Relaxed structures from a DFT study of these cases:
- a Ga dangling bond (backed by three N) with added H near the interface of SiO2 on the polar faces of GaN
- a Ga dangling bond (backed by three N) near the interface of SiO2 on the polar faces of GaN

They can include metastable forms and reference structures, such as a clean host or a free molecule. Learned potentials proposed many of the starting structures, and made any amorphous part.

A periodic cell (Ga79H7N75O73Si33, charge -1), relaxed in r2SCAN:
267
Lattice="11.4786 0 0 -0.4415 11.4701 0 0.483 -0.349 25.1699" pbc="T T T"
N 2.304 8.87 0.425
N 8.466 7.225 0.5
N 4.598 11.135 0.587
N 9.393 4.2 0.673
N 6.257 4.903 0.718
N 3.225 5.751 0.695
N 0.122 6.503 0.7
N 5.42 8.042 0.667
N 1.898 0.483 0.844
N 1.026 3.482 0.834
N 10.716 9.586 0.826
N 7.735 10.373 0.83
N 10.328 1.204 0.89
N 7.208 1.94 0.87
N 4.121 2.741 0.949
Ga 4.078 9.37 1.212
Ga 11.139 4.756 1.342
Ga 8.025 5.45 1.254
Ga 5.002 6.228 1.347
Ga 1.886 7.081 1.257
Ga 10.259 7.755 1.26
Ga 7.208 8.568 1.329
Ga 1.035 10.112 1.325
Ga 6.766 0.129 1.372
Ga 3.729 0.906 1.357
Ga 8.988 2.448 1.421
Ga 2.777 4.014 1.435
Ga 0.57 1.724 1.507
Ga 5.893 3.204 1.503
Ga 9.462 10.913 1.502
N 8.076 5.51 3.226
N 1.908 7.071 3.232
N 10.256 7.794 3.243
N 4.099 9.339 3.206
N 6.763 0.121 3.318
N 3.693 0.915 3.33
N 11.183 4.745 3.285
N 4.987 6.289 3.273
N 7.205 8.546 3.275
N 1.029 10.094 3.282
N 0.59 1.699 3.422
N 8.967 2.453 3.359
N 5.893 3.208 3.406
N 2.791 3.995 3.363
N 9.428 10.871 3.42
Ga 9.408 4.257 3.931
Ga 6.319 5.026 3.945
Ga 3.23 5.795 3.936
Ga 0.132 6.542 3.896
Ga 5.424 8.07 3.915
Ga 2.359 8.837 3.925
Ga 1.925 0.404 3.973
Ga 7.208 1.905 3.986
Ga 4.124 2.706 4.018
Ga 1.022 3.495 3.998
Ga 8.514 7.258 3.957
Ga 10.747 9.56 3.955
Ga 7.648 10.326 3.976
Ga 4.558 11.098 3.956
Ga 10.29 1.201 4.051
N 9.48 4.269 5.838
N 6.258 5.079 5.849
N 1.914 0.406 5.925
N 7.19 1.849 5.888
N 1.048 3.476 5.93
N 3.231 5.794 5.88
N 0.151 6.555 5.865
N 8.512 7.238 5.915
N 5.436 8.085 5.885
N 2.364 8.849 5.885
N 10.755 9.572 5.906
N 7.66 10.307 5.928
N 4.554 11.099 5.917
N 10.285 1.199 5.992
N 4.15 2.721 5.96
Ga 3.687 0.931 6.544
Ga 2.811 4.007 6.537
Ga 11.191 4.757 6.505
Ga 4.988 6.306 6.546
Ga 1.917 7.062 6.498
Ga 10.265 7.791 6.533
Ga 6.776 0.116 6.555
Ga 0.596 1.693 6.568
Ga 8.889 2.54 6.581
Ga 6.006 3.268 6.592
Ga 8.043 5.385 6.624
Ga 7.216 8.527 6.569
Ga 4.125 9.331 6.567
Ga 1.028 10.098 6.563
Ga 9.426 10.851 6.555
H 7.644 3.758 7.216
N 1.948 7.058 8.431
N 6.793 0.15 8.521
N 3.672 0.911 8.5
N 0.639 1.68 8.546
N 8.987 2.418 8.536
N 2.753 4.033 8.48
N 11.15 4.736 8.459
N 5.018 6.286 8.523
N 10.286 7.812 8.49
N 7.221 8.574 8.543
N 4.151 9.325 8.545
N 1.041 10.097 8.543
N 9.46 10.818 8.513
N 5.831 3.224 8.563
N 8.069 5.56 8.63
Ga 0.175 6.536 8.997
Ga 10.308 1.158 9.067
Ga 7.194 1.961 9.145
Ga 4.058 2.737 9.073
Ga 1.008 3.507 9.127
Ga 9.384 4.22 9.144
Ga 2.361 8.805 9.137
Ga 4.578 11.145 9.114
Ga 1.951 0.392 9.192
Ga 6.294 4.992 9.241
Ga 3.248 5.791 9.163
Ga 8.539 7.314 9.222
Ga 5.489 8.035 9.203
Ga 10.771 9.55 9.202
Ga 7.694 10.354 9.178
N 0.245 6.537 10.87
N 10.31 1.171 10.979
N 4.002 2.77 10.963
N 7.16 1.952 11.108
N 0.96 3.501 11.149
N 9.39 4.193 11.099
N 3.262 5.792 11.09
N 2.398 8.817 11.091
N 7.76 10.374 11.128
N 4.56 11.165 11.092
N 8.539 7.287 11.214
N 5.511 8.062 11.238
N 10.818 9.487 11.22
N 1.971 0.412 11.29
N 6.237 4.969 11.272
Ga 0.555 1.671 11.509
Ga 4.157 9.359 11.472
Ga 11.129 4.862 11.602
Ga 6.821 0.158 11.724
Ga 3.788 1.054 11.748
Ga 8.96 2.4 11.716
Ga 5.75 3.127 11.711
Ga 10.378 7.617 11.67
Ga 9.553 10.874 11.745
Ga 2.762 4.036 11.784
Ga 8.045 5.454 11.77
Ga 1.923 7.015 11.777
Ga 7.293 8.631 11.91
Ga 1.096 10.037 11.908
Ga 4.939 6.284 11.966
O 10.675 6.015 13.084
O 4.889 2.016 13.207
H 2.724 3.973 13.309
H 1.724 6.921 13.287
O 10.731 -0.019 13.355
O 6.109 11.204 13.437
O 8.888 1.893 13.458
O 8.201 5.294 13.564
O 7.425 8.927 13.715
O 1.419 9.698 13.652
O 4.772 6.384 13.798
Si 9.626 5.546 14.247
Si 9.712 0.806 14.328
Si 6.975 10.305 14.454
Si 4.95 2.389 14.806
O 6.05 3.602 14.877
Si 2.319 9.469 14.948
O 10.126 4.198 14.966
O 3.134 8.07 14.971
O 3.433 10.663 14.974
O 8.272 11.161 14.975
Si 3.905 6.656 15.134
O 3.499 2.884 15.324
O 2.795 5.459 15.333
O 9.631 6.784 15.298
O 10.556 1.614 15.465
O 5.411 1.156 15.739
O 0.965 3.446 15.682
O 5.946 10.119 15.71
Si 10.873 3.136 15.924
Si 2.473 3.985 15.924
O 7.358 5.801 16.037
Si 4.647 11.048 15.982
Si 6.766 4.275 16.167
O 1.447 9.546 16.295
Si 8.507 6.906 16.438
O 4.768 6.743 16.55
O 7.888 3.251 16.708
O 8.144 8.478 16.65
O 10.423 9.885 16.874
O 5.611 4.398 17.305
O 10.337 3.29 17.47
O 2.612 4.064 17.513
Si 0.423 9.598 17.511
Si 8.942 9.627 17.488
O 4.153 10.804 17.501
O 7.993 10.918 17.707
Si 5.253 5.888 17.861
O 9.099 6.442 17.872
Si 8.808 3.156 18.048
O 0.463 8.18 18.318
O 0.86 10.806 18.522
O 6.584 6.381 18.698
O 8.546 1.776 18.834
Si 2.709 4.839 18.908
O 4.044 5.767 18.924
Si 4.807 -0.168 19.024
Si 7.939 0.289 19.012
O 9.301 9.164 19.009
O 8.354 4.324 19.09
O 1.426 5.798 19.144
Si 8.124 5.933 19.065
O 6.347 0.293 19.164
O 3.916 1.167 19.265
Si 0.963 7.288 19.578
O 2.811 3.646 19.974
O 3.962 10.06 20.01
Si 1.134 -0.159 20.063
O 2.255 8.012 20.222
O 1.598 1.37 20.326
Si 3.067 2.091 20.302
Si 9.371 10.079 20.353
O 8.075 11.04 20.355
O 8.589 6.586 20.46
O 10.623 11.096 20.453
O 11.219 7.104 20.646
Si 2.821 9.354 20.934
O 1.593 10.402 21.044
Si 9.759 7.34 21.294
O 9.466 8.927 21.466
O 3.944 2.189 21.653
O 5.349 0.042 22.317
O 3.228 8.926 22.451
Si 4.834 1.482 22.787
O 9.663 6.75 22.821
O 5.734 8.97 23.373
O 6.055 2.25 23.535
O 4.924 4.481 23.481
O 11.072 4.6 23.511
O 2.334 5.069 23.53
O 1.112 7.667 23.499
O 9.802 2.234 23.589
O 8.371 4.406 23.6
O 6.984 6.575 23.641
O 1.135 1.2 23.713
O 7.796 -0.242 23.783
O 4.289 6.922 23.785
O 8.326 8.649 23.813
Si 2.286 8.713 23.778
Ga 5.606 10.708 23.768
O 9.922 10.662 23.798
O 3.708 1.047 23.938
Ga 6.61 4.015 23.949
Ga 0.764 5.912 23.915
Si 8.535 7.066 23.939
O 1.654 10.218 23.862
Si 9.803 3.773 24.023
Ga 10.872 0.9 24.095
Si 3.783 5.395 24.072
Si 5.746 7.576 24.07
Si 8.459 10.182 24.233
Si 2.323 0.293 24.257
H 7.665 1.555 25.014
H 1.525 3.067 24.981
H 11.143 9.356 24.979
H 4.67 2.411 25.104

A periodic cell (Ga79H7N75O73Si33, charge -1), relaxed in r2SCAN:
267
Lattice="11.4786 0 0 -0.4415 11.4701 0 0.483 -0.349 25.1699" pbc="T T T"
N 2.301 8.852 0.438
N 8.454 7.219 0.486
N 4.595 11.116 0.607
N 9.392 4.173 0.653
N 6.244 4.891 0.71
N 3.198 5.731 0.678
N 0.102 6.485 0.71
N 5.406 8.023 0.658
N 1.01 3.469 0.844
N 10.705 9.564 0.832
N 7.722 10.393 0.81
N 1.89 0.464 0.855
N 10.315 1.196 0.897
N 7.189 1.947 0.901
N 4.121 2.73 0.978
Ga 8.023 5.429 1.228
Ga 4.08 9.344 1.244
Ga 4.977 6.207 1.334
Ga 1.868 7.062 1.264
Ga 10.232 7.735 1.282
Ga 7.194 8.581 1.295
Ga 1.026 10.088 1.332
Ga 6.757 0.134 1.394
Ga 3.725 0.89 1.365
Ga 8.975 2.44 1.433
Ga 2.763 3.999 1.433
Ga 11.117 4.739 1.357
Ga 0.562 1.707 1.507
Ga 9.451 10.896 1.492
Ga 5.886 3.224 1.557
N 8.115 5.442 3.169
N 4.897 6.24 3.237
N 1.865 7.05 3.246
N 7.199 8.624 3.207
N 4.11 9.298 3.237
N 6.745 0.152 3.35
N 3.684 0.893 3.342
N 11.157 4.717 3.315
N 10.202 7.766 3.264
N 1.018 10.065 3.29
N 0.583 1.674 3.425
N 8.956 2.425 3.386
N 2.756 3.966 3.366
N 9.425 10.854 3.415
N 5.877 3.247 3.464
Ga 9.381 4.233 3.943
Ga 3.186 5.768 3.929
Ga 0.085 6.529 3.904
Ga 2.361 8.809 3.929
Ga 10.725 9.521 3.947
Ga 1.915 0.373 3.967
Ga 10.288 1.167 4.027
Ga 7.179 1.934 4.013
Ga 4.101 2.696 4.004
Ga 0.999 3.471 3.998
Ga 6.341 5.128 4.011
Ga 8.38 7.229 3.963
Ga 5.492 7.969 3.951
Ga 7.634 10.34 3.956
Ga 4.548 11.063 3.962
H 6.752 6.767 4.606
N 1.891 0.38 5.925
N 0.994 3.46 5.934
N 9.366 4.243 5.908
N 3.231 5.76 5.889
N 0.134 6.518 5.885
N 2.341 8.828 5.9
N 10.748 9.56 5.907
N 7.632 10.313 5.924
N 4.539 11.093 5.935
N 10.282 1.16 5.978
N 7.173 1.902 5.956
N 4.069 2.686 5.961
N 6.291 4.951 5.992
N 8.552 7.285 5.962
N 5.391 8.075 5.954
Ga 8.934 2.453 6.536
Ga 11.14 4.732 6.526
Ga 1.913 7.032 6.501
Ga 9.408 10.811 6.544
Ga 6.755 0.116 6.566
Ga 3.647 0.892 6.555
Ga 0.591 1.67 6.565
Ga 5.851 3.191 6.575
Ga 2.752 3.995 6.552
Ga 8.044 5.512 6.593
Ga 4.993 6.268 6.573
Ga 10.291 7.792 6.555
Ga 7.186 8.53 6.571
Ga 4.095 9.32 6.59
Ga 1.011 10.079 6.57
N 1.932 7.037 8.438
N 6.765 0.126 8.535
N 3.64 0.895 8.517
N 0.605 1.661 8.53
N 8.92 2.446 8.472
N 5.84 3.205 8.532
N 2.718 4.004 8.502
N 11.139 4.708 8.479
N 10.275 7.794 8.519
N 9.431 10.803 8.504
N 8.035 5.499 8.574
N 4.987 6.263 8.553
N 7.198 8.549 8.553
N 4.118 9.314 8.577
N 1.015 10.086 8.559
Ga 10.265 1.165 9.017
Ga 0.165 6.511 9.006
Ga 7.166 1.934 9.139
Ga 4.045 2.72 9.072
Ga 9.372 4.212 9.133
Ga 2.329 8.787 9.149
Ga 4.545 11.128 9.133
Ga 1.906 0.388 9.225
Ga 0.976 3.454 9.18
Ga 6.265 4.972 9.236
Ga 3.216 5.765 9.183
Ga 8.515 7.276 9.198
Ga 5.459 8.019 9.206
Ga 10.748 9.54 9.212
Ga 7.672 10.329 9.174
N 10.232 1.175 10.901
N 0.229 6.51 10.876
N 3.982 2.751 10.961
N 7.128 1.945 11.094
N 9.358 4.195 11.078
N 3.225 5.757 11.113
N 2.368 8.789 11.104
N 7.74 10.359 11.13
N 4.535 11.145 11.124
N 0.902 3.422 11.212
N 8.511 7.261 11.19
N 5.486 8.042 11.241
N 1.927 0.397 11.294
N 6.217 4.946 11.263
N 10.792 9.481 11.26
Ga 4.126 9.331 11.476
Ga 11.107 4.831 11.606
Ga 6.799 0.15 11.711
Ga 3.744 1.038 11.743
Ga 0.437 1.569 11.696
Ga 8.922 2.407 11.675
Ga 5.721 3.111 11.724
Ga 10.352 7.59 11.663
Ga 9.537 10.899 11.686
Ga 2.716 3.992 11.801
Ga 8.018 5.439 11.772
Ga 1.894 6.99 11.797
Ga 7.271 8.609 11.895
Ga 1.094 10.026 11.923
Ga 4.916 6.258 11.96
O 10.644 6.02 13.067
O 10.957 0.311 13.199
O 4.885 2.038 13.217
H 2.716 3.934 13.327
H 1.683 6.929 13.307
O 8.946 1.99 13.445
O 6.654 -0.154 13.459
O 8.186 5.293 13.567
O 7.403 8.937 13.694
O 1.469 9.769 13.674
O 4.805 6.358 13.794
Si 9.609 5.569 14.245
Si 9.827 0.92 14.262
Si 7.076 10.356 14.413
Si 4.965 2.422 14.814
O 8.5 11.118 14.771
O 6.065 3.634 14.877
O 3.182 8.082 14.91
Si 2.394 9.495 14.946
O 10.133 4.245 14.988
O 3.549 10.65 14.965
Si 3.939 6.669 15.12
O 3.516 2.913 15.341
O 2.818 5.49 15.334
O 9.628 6.827 15.269
O 10.589 1.672 15.478
O 0.984 3.5 15.691
O 6.103 10.236 15.722
O 5.437 1.201 15.756
Si 10.896 3.198 15.945
Si 2.497 4.022 15.934
O 7.375 5.841 16.033
Si 4.741 11.081 15.983
Si 6.785 4.312 16.164
O 1.544 9.556 16.308
Si 8.526 6.945 16.432
O 4.794 6.782 16.538
O 7.912 3.293 16.707
O 8.192 8.524 16.651
O 10.505 9.876 16.852
O 5.632 4.439 17.304
O 10.358 3.341 17.486
O 2.633 4.103 17.521
Si 0.498 9.591 17.509
Si 9.023 9.655 17.482
O 4.229 10.8 17.492
O 8.111 10.978 17.677
Si 5.277 5.932 17.854
O 9.125 6.47 17.859
Si 8.824 3.201 18.053
O 0.518 8.166 18.303
O 0.919 10.795 18.527
O 6.609 6.433 18.682
O 8.569 1.819 18.833
Si 2.753 4.863 18.923
O 4.071 5.816 18.917
Si 4.872 -0.179 19.023
Si 8.007 0.315 18.992
O 9.372 9.196 19.002
O 6.417 0.272 19.14
O 8.362 4.367 19.091
Si 8.145 5.976 19.057
O 1.464 5.801 19.193
O 3.989 1.16 19.274
Si 0.995 7.299 19.592
O 2.909 3.657 19.965
O 4.022 10.048 20.006
Si 1.195 -0.138 20.057
O 2.273 8.047 20.232
O 1.643 1.402 20.275
Si 3.126 2.096 20.292
O 8.143 11.072 20.334
O 8.607 6.633 20.447
Si 9.433 10.105 20.354
O 10.69 11.112 20.46
O 11.238 7.127 20.644
Si 2.869 9.375 20.948
O 1.673 10.461 21.052
Si 9.779 7.365 21.297
O 9.501 8.954 21.467
O 3.955 2.178 21.668
O 5.332 0.023 22.336
O 3.242 8.926 22.465
Si 4.83 1.465 22.81
O 9.662 6.759 22.813
O 5.731 8.958 23.373
O 4.915 4.465 23.474
O 11.056 4.601 23.494
O 2.318 5.053 23.508
O 1.121 7.651 23.504
O 6.049 2.23 23.558
O 9.807 2.223 23.556
O 8.361 4.386 23.592
O 6.981 6.573 23.628
O 1.134 1.186 23.725
O 7.784 -0.238 23.76
O 4.277 6.905 23.773
Si 2.293 8.698 23.788
O 8.324 8.656 23.803
Ga 5.601 10.691 23.786
O 9.918 10.664 23.789
Ga 0.755 5.897 23.923
Si 8.529 7.072 23.931
O 1.653 10.201 23.869
O 3.702 1.04 23.96
Si 9.798 3.758 24.006
Ga 6.6 3.999 23.956
Ga 10.867 0.898 24.099
Si 3.766 5.377 24.058
Si 5.733 7.561 24.065
Si 8.449 10.193 24.218
Si 2.319 0.276 24.269
H 7.629 1.574 25.046
H 1.5 3.058 24.991
H 11.138 9.322 24.984
H 4.698 2.402 25.134

A periodic cell (Ga79H7N75O73Si33, charge -1), relaxed in r2SCAN:
267
Lattice="11.4786 0 0 -0.4415 11.4701 0 0.483 -0.349 25.1699" pbc="T T T"
N 2.298 8.853 0.437
N 8.451 7.224 0.486
N 4.589 11.123 0.62
N 9.372 4.197 0.663
N 6.222 4.885 0.711
N 3.207 5.738 0.711
N 0.106 6.493 0.686
N 5.409 8.018 0.697
N 1.886 0.473 0.843
N 1.02 3.463 0.808
N 10.711 9.609 0.785
N 7.716 10.359 0.847
N 10.302 1.215 0.91
N 7.202 1.937 0.911
N 4.108 2.725 0.968
Ga 7.992 5.442 1.232
Ga 10.255 7.776 1.214
Ga 4.067 9.35 1.234
Ga 11.128 4.737 1.32
Ga 1.856 7.062 1.285
Ga 1.026 10.1 1.32
Ga 6.76 0.125 1.404
Ga 3.712 0.891 1.367
Ga 2.757 3.999 1.437
Ga 4.983 6.206 1.375
Ga 7.204 8.546 1.36
Ga 0.559 1.716 1.503
Ga 8.977 2.472 1.469
Ga 5.877 3.197 1.526
Ga 9.449 10.909 1.5
N 11.198 4.672 3.243
N 7.969 5.484 3.174
N 10.26 7.87 3.158
N 4.086 9.317 3.231
N 3.676 0.892 3.341
N 4.953 6.263 3.314
N 1.85 7.042 3.262
N 7.209 8.519 3.304
N 1.029 10.084 3.279
N 6.754 0.127 3.36
N 0.585 1.669 3.421
N 8.956 2.494 3.413
N 5.857 3.186 3.439
N 2.775 3.976 3.369
N 9.408 10.88 3.422
Ga 3.18 5.783 3.947
Ga -0.009 6.499 3.929
Ga 5.426 8.047 3.925
Ga 2.331 8.801 3.929
Ga 10.738 9.567 3.927
Ga 1.91 0.378 3.97
Ga 10.274 1.206 4.029
Ga 7.204 1.921 4.014
Ga 4.082 2.682 4.005
Ga 1.005 3.47 3.982
Ga 9.395 4.37 3.991
Ga 6.29 5.002 3.963
Ga 8.59 7.184 3.963
Ga 7.637 10.303 3.978
Ga 4.544 11.08 3.964
H 9.807 6.03 4.596
N 1.888 0.381 5.928
N 0.99 3.465 5.926
N 6.304 5.006 5.924
N 3.231 5.763 5.901
N 0.163 6.533 5.933
N 5.41 8.056 5.906
N 2.346 8.834 5.899
N 10.739 9.552 5.895
N 7.624 10.333 5.939
N 4.538 11.092 5.933
N 10.281 1.156 5.982
N 7.163 1.915 5.956
N 4.072 2.695 5.961
N 9.355 4.202 5.973
N 8.46 7.315 5.965
Ga 11.134 4.738 6.533
Ga 1.919 7.042 6.52
Ga 10.258 7.779 6.536
Ga 9.41 10.812 6.543
Ga 6.747 0.134 6.57
Ga 3.645 0.895 6.556
Ga 0.586 1.676 6.563
Ga 8.929 2.435 6.557
Ga 5.857 3.223 6.553
Ga 2.741 3.999 6.552
Ga 8.059 5.515 6.592
Ga 4.985 6.272 6.567
Ga 7.164 8.565 6.591
Ga 4.101 9.314 6.572
Ga 1.004 10.076 6.568
N 6.758 0.136 8.537
N 3.639 0.898 8.515
N 0.602 1.665 8.53
N 8.914 2.437 8.493
N 5.841 3.226 8.51
N 2.716 4.008 8.502
N 11.139 4.709 8.49
N 4.987 6.27 8.543
N 1.938 7.045 8.455
N 10.259 7.795 8.506
N 9.429 10.805 8.505
N 8.027 5.504 8.573
N 7.183 8.564 8.567
N 4.12 9.314 8.557
N 1.01 10.087 8.557
Ga 10.265 1.164 9.024
Ga 0.16 6.518 8.997
Ga 7.157 1.943 9.14
Ga 4.046 2.727 9.062
Ga 9.368 4.212 9.128
Ga 2.331 8.794 9.149
Ga 4.541 11.127 9.128
Ga 1.902 0.391 9.221
Ga 0.974 3.458 9.183
Ga 6.263 4.982 9.241
Ga 3.216 5.768 9.184
Ga 8.504 7.283 9.197
Ga 5.451 8.024 9.215
Ga 10.741 9.538 9.206
Ga 7.668 10.342 9.179
N 10.234 1.178 10.907
N 0.223 6.518 10.871
N 3.984 2.756 10.952
N 7.12 1.952 11.095
N 9.353 4.199 11.077
N 3.225 5.76 11.112
N 2.369 8.797 11.104
N 7.737 10.366 11.133
N 4.532 11.147 11.118
N 0.902 3.427 11.216
N 8.506 7.266 11.188
N 5.479 8.046 11.246
N 1.925 0.401 11.292
N 6.212 4.952 11.264
N 10.788 9.484 11.256
Ga 4.123 9.337 11.488
Ga 11.103 4.838 11.601
Ga 6.794 0.156 11.71
Ga 3.742 1.042 11.734
Ga 0.437 1.575 11.697
Ga 8.919 2.41 11.672
Ga 5.716 3.117 11.726
Ga 10.346 7.594 11.662
Ga 9.536 10.901 11.69
Ga 2.717 3.995 11.798
Ga 8.015 5.444 11.77
Ga 1.89 6.994 11.789
Ga 7.268 8.614 11.893
Ga 1.089 10.03 11.92
Ga 4.911 6.263 11.966
O 10.636 6.026 13.064
O 10.948 0.306 13.205
O 4.878 2.039 13.213
H 2.729 3.932 13.324
H 1.682 6.929 13.3
O 8.934 1.984 13.441
O 6.64 -0.162 13.456
O 8.178 5.298 13.565
O 7.4 8.934 13.692
O 1.456 9.764 13.671
O 4.797 6.367 13.798
Si 9.603 5.571 14.242
Si 9.816 0.918 14.262
Si 7.067 10.353 14.411
Si 4.956 2.42 14.811
O 8.486 11.119 14.773
O 6.054 3.635 14.875
O 3.163 8.08 14.92
Si 2.38 9.495 14.945
O 10.128 4.245 14.98
O 3.539 10.646 14.956
Si 3.927 6.669 15.123
O 3.507 2.908 15.34
O 2.81 5.485 15.33
O 9.62 6.826 15.271
O 10.575 1.673 15.479
O 5.43 1.198 15.749
O 0.975 3.497 15.686
O 6.092 10.229 15.717
Si 10.886 3.199 15.941
Si 2.488 4.018 15.931
O 7.363 5.843 16.031
Si 4.731 11.077 15.975
Si 6.774 4.314 16.161
O 1.532 9.569 16.308
Si 8.515 6.945 16.431
O 4.781 6.781 16.541
O 8.181 8.524 16.649
O 7.903 3.296 16.703
O 10.492 9.88 16.849
O 5.622 4.438 17.302
O 10.349 3.345 17.482
O 2.622 4.102 17.518
Si 0.484 9.595 17.508
Si 9.011 9.656 17.479
O 4.22 10.795 17.483
O 8.095 10.978 17.673
Si 5.266 5.929 17.856
O 9.113 6.471 17.859
Si 8.815 3.203 18.049
O 0.506 8.167 18.296
O 0.903 10.797 18.529
O 6.597 6.431 18.684
O 8.56 1.82 18.826
Si 2.739 4.862 18.92
O 4.059 5.811 18.918
Si 4.859 -0.177 19.012
Si 7.994 0.317 18.988
O 9.362 9.201 19
O 6.403 0.279 19.135
O 8.352 4.366 19.089
Si 8.133 5.976 19.058
O 3.97 1.162 19.25
O 1.449 5.801 19.186
Si 0.983 7.3 19.586
O 2.887 3.655 19.963
O 4.01 10.055 20
Si 1.184 -0.142 20.062
O 2.268 8.044 20.218
O 1.641 1.395 20.286
Si 3.12 2.095 20.282
O 8.13 11.075 20.331
O 8.597 6.634 20.447
Si 9.421 10.108 20.352
O 10.677 11.115 20.464
O 11.228 7.132 20.642
Si 2.862 9.37 20.939
O 1.659 10.447 21.051
Si 9.768 7.368 21.297
O 9.488 8.957 21.465
O 3.976 2.179 21.642
O 5.333 0.02 22.346
O 3.249 8.914 22.45
Si 4.83 1.47 22.801
O 9.649 6.764 22.814
O 5.714 8.966 23.423
O 4.905 4.47 23.479
O 11.047 4.607 23.5
O 2.324 5.049 23.535
O 1.128 7.653 23.485
O 6.047 2.234 23.554
O 9.79 2.236 23.57
O 8.348 4.401 23.594
O 6.969 6.577 23.644
O 1.113 1.172 23.714
O 7.776 -0.235 23.811
O 4.273 6.911 23.804
Si 2.302 8.695 23.778
O 8.311 8.659 23.799
Ga 5.591 10.704 23.808
O 9.897 10.672 23.813
O 3.685 1.062 23.939
Ga 0.758 5.902 23.913
Si 8.518 7.077 23.935
O 1.676 10.204 23.856
Si 9.783 3.772 24.015
Ga 6.589 4.003 23.954
Ga 10.846 0.909 24.113
Si 3.768 5.381 24.085
Si 5.73 7.563 24.1
Si 8.437 10.182 24.249
Si 2.312 0.282 24.256
H 11.145 9.416 24.944
H 1.537 3.037 24.957
H 7.666 1.554 25.055
H 4.664 2.395 25.123
